Relaxed crystal structures

CsGaS2 (C2/c), relaxed in r2SCAN:
{"group": "C2/c", "cell": {"a": 7.506, "b": 12.338, "c": 5.929, "beta": 112.93}, "sites": [["Cs", "4e", 0, 0.3558, 0.25], ["Ga", "4e", 0, 0.9966, 0.25], ["S", "8f", 0.1793, 0.0994, 0.0939]]}

CsGaS2 (C2/c), relaxed in r2SCAN:
{"group": "C2/c", "cell": {"a": 10.679, "b": 10.679, "c": 16.275, "beta": 99.53}, "sites": [["Cs", "8f", 0.0372, 0.1881, 0.3968], ["Cs", "8f", 0.2127, 0.4387, 0.1009], ["Ga", "8f", 0.1033, 0.1886, 0.6724], ["Ga", "8f", 0.1426, 0.4344, 0.828], ["S", "4e", 0, 0.4372, 0.25], ["S", "4e", 0, 0.9401, 0.25], ["S", "8f", 0.0412, 0.3115, 0.9147], ["S", "8f", 0.2096, 0.062, 0.59], ["S", "8f", 0.2485, 0.1887, 0.2497]]}

Li3CuGa4S8 (P-4), relaxed in r2SCAN:
{"group": "P-4", "cell": {"a": 5.472, "c": 10.413}, "sites": [["Cu", "1a", 0, 0, 0], ["Li", "1d", 0.5, 0.5, 0.5], ["Li", "2g", 0, 0.5, 0.2478], ["Ga", "1b", 0, 0, 0.5], ["Ga", "1c", 0.5, 0.5, 0], ["Ga", "2g", 0, 0.5, 0.7517], ["S", "4h", 0.2614, 0.2433, 0.1211], ["S", "4h", 0.7672, 0.7497, 0.6259]]}

Cs6PtGa4S10 (Immm), relaxed in r2SCAN:
{"group": "Immm", "cell": {"a": 7.405, "b": 11.729, "c": 15.792}, "sites": [["Pt", "2a", 0, 0, 0], ["Ga", "4i", 0, 0, 0.2106], ["Ga", "4i", 0, 0, 0.4041], ["S", "8m", 0.2176, 0, 0.1104], ["S", "8l", 0, 0.1465, 0.3118], ["S", "4f", 0.2652, 0.5, 0], ["Cs", "8l", 0, 0.3018, 0.1368], ["Cs", "4h", 0, 0.3176, 0.5]]}

Cs6PtGa4S10 (C2/m), relaxed in r2SCAN:
{"group": "C2/m", "cell": {"a": 13.749, "b": 15.618, "c": 7.358, "beta": 118.84}, "sites": [["Cs", "4i", 0.1768, 0, 0.7316], ["Cs", "8j", 0.1752, 0.3431, 0.629], ["Pt", "2a", 0, 0, 0], ["Ga", "4g", 0, 0.2082, 0], ["Ga", "4g", 0, 0.4041, 0], ["S", "4i", 0.4819, 0, 0.7488], ["S", "8j", 0.0454, 0.1099, 0.2519], ["S", "8j", 0.1404, 0.3105, 0.0802]]}

Cs6PtGa4S10 (P-1), relaxed in r2SCAN:
{"group": "P-1", "cell": {"a": 7.305, "b": 9.042, "c": 10.579, "alpha": 78.49, "beta": 82.53, "gamma": 79.15}, "sites": [["Cs", "2i", 0.092, 0.2022, 0.5018], ["Cs", "2i", 0.2814, 0.4099, 0.1188], ["Cs", "2i", 0.4613, 0.1322, 0.7849], ["Pt", "1a", 0, 0, 0], ["Ga", "2i", 0.1973, 0.78, 0.7981], ["Ga", "2i", 0.3971, 0.5904, 0.5985], ["S", "2i", 0.0753, 0.056, 0.1956], ["S", "2i", 0.2017, 0.5262, 0.7788], ["S", "2i", 0.2754, 0.8145, 0.9871], ["S", "2i", 0.3081, 0.55, 0.4098], ["S", "2i", 0.3949, 0.8391, 0.6099]]}

SrGa2S4 (Fddd), relaxed in HSEsol:
{"group": "Fddd", "origin": 2, "cell": {"a": 20.769, "b": 20.369, "c": 12.134}, "sites": [["Sr", "8a", 0.125, 0.125, 0.125], ["Sr", "8b", 0.125, 0.125, 0.625], ["Sr", "16e", 0.3768, 0.125, 0.125], ["Ga", "32h", -0.0006, -0.0125, 0.1237], ["Ga", "32h", -0.0002, 0.0539, 0.4142], ["S", "32h", 0.0822, -0.0003, 0.0013], ["S", "32h", 0.0825, 0, 0.4989], ["S", "32h", -0.0011, 0.0785, 0.2347], ["S", "32h", -0.001, 0.9053, 0.2457]]}

Cs3Ga3Te2S4 (C2/c), relaxed in r2SCAN:
{"group": "C2/c", "cell": {"a": 7.707, "b": 12.865, "c": 18.705, "beta": 113.28}, "sites": [["Cs", "8f", -0.0234, 0.3623, 0.0963], ["Cs", "4e", 0, 0.6541, 0.25], ["Ga", "8f", 0, 0.9987, 0.0908], ["Ga", "4e", 0, 0.0059, 0.25], ["Te", "8f", 0.1831, 0.119, 0.0311], ["S", "8f", 0.1797, 0.9088, 0.2019], ["S", "8f", 0.8208, 0.0945, 0.1394]]}

Cs3Ga3Te2S4 (C2/c), relaxed in r2SCAN:
{"group": "C2/c", "cell": {"a": 11.681, "b": 12.73, "c": 18.641, "beta": 142.04}, "sites": [["Cs", "8f", 0.0091, 0.3711, 0.0818], ["Cs", "4e", 0, 0.6547, 0.25], ["Ga", "8f", -0.0036, 0.9994, 0.0881], ["Ga", "4e", 0, 0.0088, 0.25], ["Te", "8f", 0.8079, 0.1157, 0.9045], ["S", "8f", 0.8234, 0.9083, 0.0857], ["S", "8f", 0.1709, 0.0996, 0.2514]]}

Sr3PbGa8S16 (Fddd), relaxed in r2SCAN:
{"group": "Fddd", "origin": 2, "cell": {"a": 21, "b": 20.586, "c": 12.255}, "sites": [["Pb", "8a", 0.125, 0.125, 0.125], ["Sr", "8b", 0.125, 0.125, 0.625], ["Sr", "16e", 0.3771, 0.125, 0.125], ["Ga", "32h", -0.0006, -0.0126, 0.1235], ["Ga", "32h", 0, 0.0538, 0.414], ["S", "32h", 0.0817, 0, 0.0016], ["S", "32h", 0.0819, -0.0001, 0.499], ["S", "32h", -0.0012, 0.0775, 0.2348], ["S", "32h", -0.0011, 0.905, 0.2438]]}

Cs3Ga6IrS12 (R3), relaxed in r2SCAN:
{"group": "R3", "cell": {"a": 20.975, "c": 5.883}, "sites": [["Ir", "3a", 0, 0, 0.0005], ["Ga", "9b", 0.0991, -0.0793, 0.001], ["Ga", "9b", 0.0864, -0.0701, 0.5], ["S", "9b", 0.1035, 0.0147, 0.2228], ["S", "9b", -0.001, -0.0979, 0.7789], ["S", "9b", 0.0698, -0.1663, 0.2695], ["S", "9b", 0.1861, -0.0394, 0.7298], ["Cs", "9b", 0.2757, 0.1486, -0.0167]]}

SrGa2SeS3 (Fddd), relaxed in r2SCAN:
{"group": "Fddd", "origin": 2, "cell": {"a": 21.276, "b": 20.813, "c": 12.387}, "sites": [["Sr", "8a", 0.125, 0.125, 0.125], ["Sr", "8b", 0.125, 0.125, 0.625], ["Sr", "16e", 0.3789, 0.125, 0.125], ["Ga", "32h", -0.0007, -0.0129, 0.1289], ["Ga", "32h", 0.0001, 0.0538, 0.4149], ["Se", "32h", 0.0849, -0.0007, 0.0012], ["S", "32h", 0.0808, -0.0002, 0.4994], ["S", "32h", -0.0019, 0.077, 0.237], ["S", "32h", -0.0021, 0.9039, 0.2452]]}

KTlGa2S4 (C2/c), relaxed in r2SCAN:
{"group": "C2/c", "cell": {"a": 10.44, "b": 10.415, "c": 15.013, "beta": 100.09}, "sites": [["Tl", "8f", 0.0313, 0.1857, 0.3862], ["K", "8f", 0.2145, 0.4394, 0.1089], ["Ga", "8f", 0.1015, 0.1875, 0.6624], ["Ga", "8f", 0.1455, 0.435, 0.8362], ["S", "4e", 0, 0.4327, 0.25], ["S", "4e", 0, 0.9433, 0.25], ["S", "8f", 0.0456, 0.312, 0.9305], ["S", "8f", 0.204, 0.0593, 0.5726], ["S", "8f", 0.2452, 0.1889, 0.2507]]}
